Relaxed surfaces of Ba3Sn2O7 (I4/mmm)

Miller indices refer to the conventional cell with roughly a = 4.1 Å, c = 21.5 Å. A slab's termination, or an adsorbate's site, needn't be the most stable one. Unless it was free, the lattice is the bulk crystal's, which may come from another functional.

A (001) slab with CO added as an adsorbate (Ba12CO29Sn8), relaxed in r2SCAN with the first 28 atoms held:
50
Lattice="8.296 0 0 0 8.296 0 0 0 24.0655" pbc="T T F"
O 0 0 6.669
O 4.148 0 6.669
O 0 4.148 6.669
O 4.148 4.148 6.669
Ba 2.074 2.074 6.799
Ba 6.222 2.074 6.799
Ba 2.074 6.222 6.799
Ba 6.222 6.222 6.799
Sn 0 0 8.703
O 2.074 0 8.726
Sn 4.148 0 8.703
O 6.222 0 8.726
O 0 2.074 8.726
O 4.148 2.074 8.726
Sn 0 4.148 8.703
O 2.074 4.148 8.726
Sn 4.148 4.148 8.703
O 6.222 4.148 8.726
O 0 6.222 8.726
O 4.148 6.222 8.726
O 0 0 10.783
O 4.148 0 10.783
Ba 2.074 2.074 10.783
Ba 6.222 2.074 10.783
O 0 4.148 10.783
O 4.148 4.148 10.783
Ba 2.074 6.222 10.783
Ba 6.222 6.222 10.783
O 6.243 0 12.796
Sn 8.291 0.001 12.804
O 4.141 2.076 12.831
O 2.07 4.149 12.806
Sn 4.141 4.149 12.849
O 6.22 4.149 12.843
O 4.14 6.222 12.831
O 2.048 0.001 12.932
Sn 4.159 0.001 12.863
O 8.294 2.048 12.903
Sn 0.002 4.149 12.891
O -0.001 6.25 12.904
Ba 6.149 2.103 14.85
Ba 6.15 6.196 14.85
O 4.229 0.002 14.868
Ba 2.141 2.106 14.862
O 0.02 4.149 14.904
O 4.123 4.149 14.889
Ba 2.142 6.192 14.862
O 7.986 0.002 14.953
C -0.001 8.292 16.31
O 1.225 0 16.55

A (001) slab with CO added as an adsorbate (Ba12CO29Sn8), relaxed in r2SCAN with the first 28 atoms held:
50
Lattice="8.296 0 0 0 8.296 0 0 0 24.0655" pbc="T T F"
O 0 0 6.669
O 4.148 0 6.669
O 0 4.148 6.669
O 4.148 4.148 6.669
Ba 2.074 2.074 6.799
Ba 6.222 2.074 6.799
Ba 2.074 6.222 6.799
Ba 6.222 6.222 6.799
Sn 0 0 8.703
O 2.074 0 8.726
Sn 4.148 0 8.703
O 6.222 0 8.726
O 0 2.074 8.726
O 4.148 2.074 8.726
Sn 0 4.148 8.703
O 2.074 4.148 8.726
Sn 4.148 4.148 8.703
O 6.222 4.148 8.726
O 0 6.222 8.726
O 4.148 6.222 8.726
O 0 0 10.783
O 4.148 0 10.783
Ba 2.074 2.074 10.783
Ba 6.222 2.074 10.783
O 0 4.148 10.783
O 4.148 4.148 10.783
Ba 2.074 6.222 10.783
Ba 6.222 6.222 10.783
O 2.074 -0.001 12.836
O 4.141 2.074 12.832
O 2.068 4.148 12.845
O -0.001 6.216 12.846
O 4.149 6.222 12.836
O 6.223 8.29 12.834
Sn 0 0 12.866
Sn 4.149 0.001 12.855
O 0.002 2.081 12.857
Sn -0.001 4.147 12.851
Sn 4.148 4.148 12.862
O 6.228 4.148 12.852
Ba 2.104 2.057 14.779
Ba 6.21 2.069 14.803
Ba 2.085 6.229 14.788
Ba 6.204 6.242 14.775
O 4.149 0.003 14.889
O 4.142 4.15 14.889
O 0.024 4.178 14.908
O 0.003 8.289 14.893
C 7.946 3.534 16.961
O 0.519 3.987 17.554
